Relaxed crystal structures

ZrOsH3 (Cmcm), relaxed in r2SCAN+rVV10:
{"group": "Cmcm", "cell": {"a": 3.703, "b": 10.675, "c": 4.502}, "sites": [["Zr", "4c", 0, 0.1253, 0.25], ["Os", "4c", 0, 0.4156, 0.25], ["H", "4c", 0, 0.9102, 0.25], ["H", "8f", 0, 0.3043, 0.5162]]}

ZrRuH3 (Cmcm), relaxed in r2SCAN+rVV10:
{"group": "Cmcm", "cell": {"a": 3.655, "b": 10.639, "c": 4.497}, "sites": [["Zr", "4c", 0, 0.1278, 0.25], ["Ru", "4c", 0, 0.4162, 0.25], ["H", "4c", 0, 0.9166, 0.25], ["H", "8f", 0, 0.3056, 0.5181]]}

ZrRuH3 (Pm-3m), relaxed in r2SCAN+rVV10:
{"group": "Pm-3m", "cell": {"a": 3.517}, "sites": [["Zr", "1a", 0, 0, 0], ["Ru", "1b", 0.5, 0.5, 0.5], ["H", "3c", 0, 0.5, 0.5]]}

ScRuH3 (Pm-3m), relaxed in r2SCAN+rVV10:
{"group": "Pm-3m", "cell": {"a": 3.501}, "sites": [["Sc", "1a", 0, 0, 0], ["Ru", "1b", 0.5, 0.5, 0.5], ["H", "3c", 0, 0.5, 0.5]]}
